Relaxed crystal structures

CsPd3PbSe2 (R-3m), relaxed in r2SCAN:
{"group": "R-3m", "cell": {"a": 5.688, "c": 22.022}, "sites": [["Pd", "9d", 0.5, 0, 0.5], ["Cs", "3a", 0, 0, 0], ["Pb", "3b", 0, 0, 0.5], ["Se", "6c", 0, 0, 0.2511]]}

CsPt3Pb3 (R-3m), relaxed in r2SCAN:
{"group": "R-3m", "cell": {"a": 5.68, "c": 21.822}, "sites": [["Pt", "9d", 0.5, 0, 0.5], ["Cs", "3a", 0, 0, 0], ["Pb", "3b", 0, 0, 0.5], ["Pb", "6c", 0, 0, 0.2699]]}

CsPt3PbBi2 (R-3m), relaxed in r2SCAN:
{"group": "R-3m", "cell": {"a": 5.652, "c": 24.713}, "sites": [["Pt", "9d", 0.5, 0, 0.5], ["Cs", "3a", 0, 0, 0], ["Pb", "3b", 0, 0, 0.5], ["Bi", "6c", 0, 0, 0.2561]]}

Pd3TlPbS2 (R-3m), relaxed in r2SCAN:
{"group": "R-3m", "cell": {"a": 5.865, "c": 14.512}, "sites": [["Pd", "9d", 0.5, 0, 0.5], ["Pb", "3a", 0, 0, 0], ["Tl", "3b", 0, 0, 0.5], ["S", "6c", 0, 0, 0.2794]]}

Cs2Pt3Pb2 (R-3m), relaxed in r2SCAN:
{"group": "R-3m", "cell": {"a": 6.309, "c": 19.079}, "sites": [["Pt", "9d", 0.5, 0, 0.5], ["Cs", "3a", 0, 0, 0], ["Cs", "3b", 0, 0, 0.5], ["Pb", "6c", 0, 0, 0.2736]]}

Rh3PbBiS2 (R-3m), relaxed in PBEsol:
{"group": "R-3m", "cell": {"a": 5.768, "c": 13.509}, "sites": [["Rh", "9d", 0.5, 0, 0.5], ["Pb", "3a", 0, 0, 0], ["Bi", "3b", 0, 0, 0.5], ["S", "6c", 0, 0, 0.2848]]}

CsPd3PbTe2 (R-3m), relaxed in r2SCAN:
{"group": "R-3m", "cell": {"a": 5.705, "c": 24.448}, "sites": [["Pd", "9d", 0.5, 0, 0.5], ["Cs", "3a", 0, 0, 0], ["Pb", "3b", 0, 0, 0.5], ["Te", "6c", 0, 0, 0.2512]]}

CsRh3PbS2 (R-3m), relaxed in PBEsol:
{"group": "R-3m", "cell": {"a": 5.524, "c": 20.528}, "sites": [["Rh", "9d", 0.5, 0, 0.5], ["Cs", "3a", 0, 0, 0], ["Pb", "3b", 0, 0, 0.5], ["S", "6c", 0, 0, 0.2469]]}
